Relaxed crystal structures

InGaO2(OH)2 (P21/m), relaxed in HSE06+D3:
{"group": "P2_1/m", "cell": {"a": 10.081, "b": 3.122, "c": 4.639, "beta": 91.03}, "sites": [["Ga", "2e", 0.866, 0.25, 0.073], ["In", "2e", 0.3468, 0.25, 0.4322], ["O", "2e", 0.1759, 0.25, 0.6927], ["O", "2e", 0.0565, 0.25, 0.1845], ["O", "2e", 0.7054, 0.25, 0.8467], ["O", "2e", 0.5601, 0.25, 0.302], ["H", "2e", 0.0841, 0.25, 0.3909], ["H", "2e", 0.601, 0.25, 0.1079]]}

TlGaO2(OH)2 (P21/m), relaxed in HSE06+D3:
{"group": "P2_1/m", "cell": {"a": 10.359, "b": 3.168, "c": 4.696, "beta": 92.08}, "sites": [["Ga", "2e", 0.8716, 0.25, 0.0776], ["Tl", "2e", 0.3401, 0.25, 0.4339], ["O", "2e", 0.1654, 0.25, 0.6934], ["O", "2e", 0.057, 0.25, 0.1815], ["O", "2e", 0.7109, 0.25, 0.8632], ["O", "2e", 0.5614, 0.25, 0.2971], ["H", "2e", 0.0829, 0.25, 0.3876], ["H", "2e", 0.6042, 0.25, 0.1106]]}

TlGa2(OH)6F3 (P-3c1), relaxed in HSE06+D3:
{"group": "P-3c1", "cell": {"a": 5.203, "c": 14.38}, "sites": [["Tl", "2b", 0, 0, 0], ["Ga", "4d", "1/3", "2/3", 0.1621], ["F", "6f", 0.6075, 0, 0.25], ["O", "12g", 0.0258, 0.3416, 0.099], ["H", "12g", 0.8683, 0.2252, 0.1423]]}

PbMgGa2O4(OH)4 (P-1), relaxed in HSE06+D3:
{"group": "P-1", "cell": {"a": 10.03, "b": 6.141, "c": 4.603, "alpha": 90.26, "beta": 91.21, "gamma": 90.17}, "sites": [["Ga", "2i", 0.8648, 0.1335, 0.0668], ["Ga", "2i", 0.8645, 0.6146, 0.0718], ["Pb", "2i", 0.345, 0.13, 0.4314], ["Mg", "2i", 0.354, 0.6247, 0.4414], ["O", "2i", 0.1759, 0.1248, 0.7004], ["O", "2i", 0.1822, 0.6263, 0.6874], ["O", "2i", 0.0569, 0.1261, 0.1858], ["O", "2i", 0.0574, 0.6254, 0.1902], ["O", "2i", 0.7019, 0.1327, 0.8357], ["O", "2i", 0.7038, 0.6126, 0.8388], ["O", "2i", 0.5614, 0.1285, 0.2988], ["O", "2i", 0.5578, 0.6222, 0.3047], ["H", "2i", 0.0794, 0.1276, 0.395], ["H", "2i", 0.0944, 0.6244, 0.396], ["H", "2i", 0.6, 0.1308, 0.0998], ["H", "2i", 0.5987, 0.6185, 0.1111]]}

PbMgGa2O4(OH)4 (Pm), relaxed in HSE06+D3:
{"group": "Pm", "cell": {"a": 9.964, "b": 3.11, "c": 4.604, "beta": 90.59}, "sites": [["Ga", "1a", 0.865, 0, 0.069], ["Ga", "1b", 0.1351, 0.5, 0.9188], ["Pb", "1a", 0.3742, 0, 0.436], ["Mg", "1b", 0.6582, 0.5, 0.5295], ["O", "1a", 0.193, 0, 0.6838], ["O", "1b", 0.829, 0.5, 0.3002], ["O", "1a", 0.0643, 0, 0.1689], ["O", "1b", 0.9501, 0.5, 0.7967], ["O", "1a", 0.7091, 0, 0.8215], ["O", "1b", 0.2967, 0.5, 0.1618], ["O", "1a", 0.5672, 0, 0.2989], ["O", "1b", 0.456, 0.5, 0.7268], ["H", "1a", 0.094, 0, 0.3733], ["H", "1b", 0.9156, 0.5, 0.5899], ["H", "1a", 0.6388, 0, -0.0264], ["H", "1b", 0.4095, 0.5, 0.9156]]}

TlGaO2(OH)F·H2O (Cmc21), relaxed in HSE06+D3:
{"group": "Cmc2_1", "cell": {"a": 3.204, "b": 31.39, "c": 3.967}, "sites": [["Tl", "4a", 0, 0.1943, 0], ["Ga", "4a", 0, 0.6289, 0.496], ["F", "4a", 0, 0.7388, -0.1733], ["O", "4a", 0, 0.1707, 0.4939], ["O", "4a", 0, 0.6411, -0.0041], ["O", "4a", 0, 0.0902, 0.4894], ["O", "4a", 0, 0.0325, -0.0078], ["H", "4a", 0, 0.0064, 0.1204], ["H", "4a", 0, 0.055, 0.1635], ["H", "4a", 0, 0.0689, 0.6683]]}

TlGaO2(OH)2 (Pmn21), relaxed in HSE06+D3:
{"group": "Pmn2_1", "cell": {"a": 3.174, "b": 10.403, "c": 4.494}, "sites": [["Tl", "2a", 0, 0.1486, 0], ["Ga", "2a", 0, 0.6215, -0.0068], ["O", "2a", 0, 0.9434, 0.7867], ["O", "2a", 0, 0.7818, 0.2159], ["O", "2a", 0, 0.326, 0.2726], ["O", "2a", 0, 0.4526, 0.7788], ["H", "2a", 0, 0.8835, 0.9638], ["H", "2a", 0, 0.3984, 0.9641]]}

TlGaO2(OH)2 (Pnma), relaxed in HSE06+D3:
{"group": "Pnma", "cell": {"a": 20.581, "b": 3.165, "c": 4.656}, "sites": [["Tl", "4c", 0.1743, 0.25, 0.4112], ["Ga", "4c", 0.9355, 0.25, 0.0861], ["O", "4c", 0.0848, 0.25, 0.6816], ["O", "4c", 0.0284, 0.25, 0.1792], ["O", "4c", 0.8554, 0.25, 0.8776], ["O", "4c", 0.2784, 0.25, 0.1873], ["H", "4c", 0.0426, 0.25, 0.3837], ["H", "4c", 0.3065, 0.25, 0.3641]]}

TlGaO2(OH)2 (P21/c), relaxed in HSE06+D3:
{"group": "P2_1/c", "cell": {"a": 6.442, "b": 4.674, "c": 10.181, "beta": 89.94}, "sites": [["Tl", "4e", 0.1313, 0.0856, 0.8539], ["Ga", "4e", 0.6141, 0.0601, 0.8579], ["O", "4e", 0.1552, 0.6922, 0.1818], ["O", "4e", 0.5968, 0.6624, 0.195], ["O", "4e", 0.1523, 0.1945, 0.0695], ["O", "4e", 0.6036, 0.1874, 0.0548], ["H", "4e", 0.159, 0.3999, 0.0945], ["H", "4e", 0.6007, 0.383, 0.0929]]}
